Relaxed surfaces of MoO3 (R3c)

Miller indices refer to the conventional cell with roughly a = 5.2 Å, c = 13.5 Å. A slab's termination, or an adsorbate's site, needn't be the most stable one. Unless it was free, the lattice is the bulk crystal's, which may come from another functional.

A (11-23) slab (10 Mo and 30 O atoms), relaxed in r2SCAN with the first 16 atoms held:
40
Lattice="5.4193 0 0 2.558 8.7539 0 0 0 25.9347" pbc="T T F"
O 5.644 2.649 11.023
O 6.741 6.399 11.021
O 4.031 6.741 11.184
Mo 5.844 7.794 11.595
O 4.549 0.255 11.669
O 1.84 0.594 11.831
O 2.935 4.344 11.833
Mo 0.577 1.415 12.731
O 4.183 2.396 13.292
O 5.644 7.4 13.293
O 1.473 2.738 13.455
Mo 3.286 3.79 13.866
O 4.549 5.006 13.94
O 0.377 0.341 14.103
O 1.84 5.344 14.102
Mo 5.996 6.166 15.001
O 3 0.17 6.847
Mo 2.81 0.871 8.358
O 1.153 1.672 8.432
O 4.074 2.122 8.601
O 2.645 6.403 8.906
O 1.741 4.041 9.311
Mo 5.684 3.152 9.385
O 4.526 4.564 9.434
O 5.491 8.371 9.609
Mo 3.104 5.544 10.306
O 3.055 3.422 15.596
O 4.233 7.031 15.632
O 6.895 7.473 15.745
O 2.109 0.939 16.063
Mo 3.3 8.475 16.105
O 4.836 1.422 16.32
O 5.898 5.009 16.459
Mo 3.366 1.851 17.185
O 3.092 8.236 17.752
O 1.652 2.821 17.994
Mo 5.846 4.067 18.051
O 4.204 3.354 18.222
O 3.35 0.738 18.428
O 6.149 5.088 19.343

A (11-20) slab (8 Mo and 24 O atoms), relaxed in r2SCAN:
32
Lattice="5.4193 0 0 0.3033 7.5499 0 0 0 25.4896" pbc="T T F"
O 0.826 0.034 7.149
O 1.537 3.643 7.67
O 5.493 5.686 8.679
Mo 0.383 0.123 8.763
O 5.356 1.892 8.883
Mo 0.439 3.917 8.911
O 2.147 7.492 9.699
O 3.933 3.874 9.793
O 1.343 3.915 10.404
O 4.725 7.467 10.39
O 2.822 1.923 11.289
Mo 3.204 3.963 11.385
Mo 3.079 0.189 11.471
O 2.98 5.708 11.572
O 1.184 0.138 12.468
O 4.563 3.692 12.456
O 3.894 0.138 13.022
O 1.854 3.692 13.034
O 0.271 5.708 13.917
Mo 0.369 0.189 14.019
Mo 0.495 3.963 14.105
O 0.112 1.923 14.201
O 4.052 3.915 15.086
O 2.015 7.467 15.1
O 1.223 3.874 15.696
O 4.857 7.492 15.79
O 2.646 1.892 16.607
Mo 3.149 3.917 16.578
Mo 3.093 0.123 16.726
O 2.784 5.686 16.81
O 4.246 3.643 17.82
O 3.536 0.034 18.34

A (11-23) slab (10 Mo and 30 O atoms), relaxed in r2SCAN with the first 16 atoms held:
40
Lattice="5.4193 0 0 2.558 8.7539 0 0 0 27.395" pbc="T T F"
Mo 5.844 7.794 11.595
O 4.549 0.255 11.669
O 1.84 0.594 11.831
O 2.935 4.344 11.833
Mo 0.577 1.415 12.731
O 4.183 2.396 13.292
O 5.644 7.4 13.293
O 1.473 2.738 13.455
Mo 3.286 3.79 13.866
O 4.549 5.006 13.94
O 0.377 0.341 14.103
O 1.84 5.344 14.102
Mo 5.996 6.166 15.001
O 3.086 3.397 15.564
O 4.183 7.147 15.562
O 6.893 7.488 15.726
O 3.02 0.311 6.749
Mo 2.971 1.017 8.276
O 1.454 2.024 8.423
O 4.347 2.199 8.441
Mo 5.709 3.325 9.328
O 1.707 4.492 9.258
O 4.395 4.636 9.366
O 5.596 8.503 9.486
Mo 3.006 5.394 10.501
O 5.704 2.761 10.921
O 6.909 6.459 10.913
O 4.155 6.692 10.962
O 5.82 5.061 16.284
O 1.963 0.956 16.418
Mo 3.221 8.421 16.378
O 4.685 1.2 16.515
Mo 3.331 1.902 17.49
O 1.768 3.058 17.962
O 3.153 7.915 17.962
O 4.281 3.431 18.111
O 6.166 5.751 18.739
O 3.34 0.92 18.829
Mo 5.91 4.043 18.771
O 5.947 3.655 20.423

A (02-21) slab (10 Mo and 30 O atoms), relaxed in r2SCAN with the first 16 atoms held:
40
Lattice="5.2654 0 0 -2.6327 9.1004 0 0 0 27.2672" pbc="T T F"
Mo 0 2.03 11.602
O 3.762 0.523 11.786
O 3.01 5.019 12.109
O 1.127 0.414 12.43
Mo 0 8.664 12.726
O 1.504 7.158 12.91
O -0.377 2.553 13.233
O -1.127 7.049 13.554
Mo 2.633 6.199 13.85
O 1.129 4.693 14.034
O 3.01 0.088 14.357
O 3.76 4.584 14.678
Mo 0 3.733 14.974
O 1.504 2.227 15.158
O 2.256 6.723 15.481
O 4.138 2.118 15.802
O 0.608 0.447 7.086
O -0.515 7.131 8.031
O 3.49 1.105 8.22
Mo 4.954 0.303 8.487
O 1.949 7.597 9.028
Mo 0.376 6.692 9.382
O 1.45 5.033 9.586
O -1.125 5.24 9.679
O 0.501 1.082 9.933
Mo 2.891 4.381 10.525
O 3.837 2.793 10.615
O -0.247 7.515 10.787
O 1.299 3.14 11.315
Mo 2.592 1.35 16.301
O -1.536 9.006 16.385
O 0.397 4.353 16.649
O 1.036 8.864 17.027
Mo 2.624 8.173 17.503
O -1.178 6.651 17.633
O 2.244 2.097 17.761
Mo 0.14 5.582 18.079
O 1.614 6.517 18.328
O -2.301 8.9 18.964
O -0.238 4.781 19.498

A (10-14) slab (16 Mo and 48 O atoms), relaxed in r2SCAN with the first 24 atoms held:
64
Lattice="9.2097 0 0 3.1889 8.64 0 0 0 25.4098" pbc="T T F"
Mo 0.161 0.112 11.278
Mo 3.261 2.272 11.278
Mo 6.36 4.432 11.278
Mo 9.46 6.592 11.278
O 1.765 0.77 11.546
O 4.433 3.549 11.546
O 7.964 5.09 11.546
O 10.633 7.869 11.546
O 6.797 2.904 12.705
O 1.978 3.212 12.705
O 3.787 7.224 12.705
O 8.177 7.532 12.705
O 8.735 1.043 13.093
O 3.913 1.353 13.093
O 5.724 5.363 13.093
O 10.113 5.673 13.093
Mo 4.676 0.05 13.985
Mo 7.776 2.21 13.985
Mo 1.666 4.37 13.985
Mo 4.766 6.53 13.985
O 6.28 0.708 14.253
O 8.949 3.487 14.253
O 3.27 5.028 14.253
O 5.939 7.807 14.253
O 6.16 5.11 7.119
O 4.353 7.058 7.094
O 8.98 0.74 7.615
O 3.687 1.527 7.748
O 7.76 3.056 7.735
O 10.411 3.755 7.694
O 10.744 6.407 7.8
Mo 5.223 6.06 8.125
O 6.225 0.547 8.212
O 6.657 7.541 8.347
Mo 7.833 1.571 8.493
Mo 4.445 0.338 8.64
O 3.779 4.85 8.561
Mo 1.933 4.975 8.591
O 2.335 2.896 10.007
O 8.572 7.271 9.996
O 6.585 3.166 10.136
O 3.622 7.61 10.051
O 5.71 5.711 10.218
O 8.62 1.461 10.283
O 4.27 0.999 10.369
O 10.444 5.352 10.38
O 6.342 3.06 15.325
O 3.336 7.382 15.316
O 2.006 2.856 15.407
O 8.201 7.173 15.401
O 4.195 1.03 15.869
O 8.3 1.379 15.867
O 10.396 5.355 15.869
O 5.293 5.705 15.859
Mo 6.137 4.298 16.549
Mo 12.337 8.613 16.548
Mo 2.778 1.794 16.589
Mo 8.976 6.117 16.587
O 1.634 0.43 17.147
O 7.833 4.753 17.149
O 5.339 3.709 17.898
O 11.546 8.014 17.897
O 3.116 2.64 17.994
O 9.31 6.972 17.987
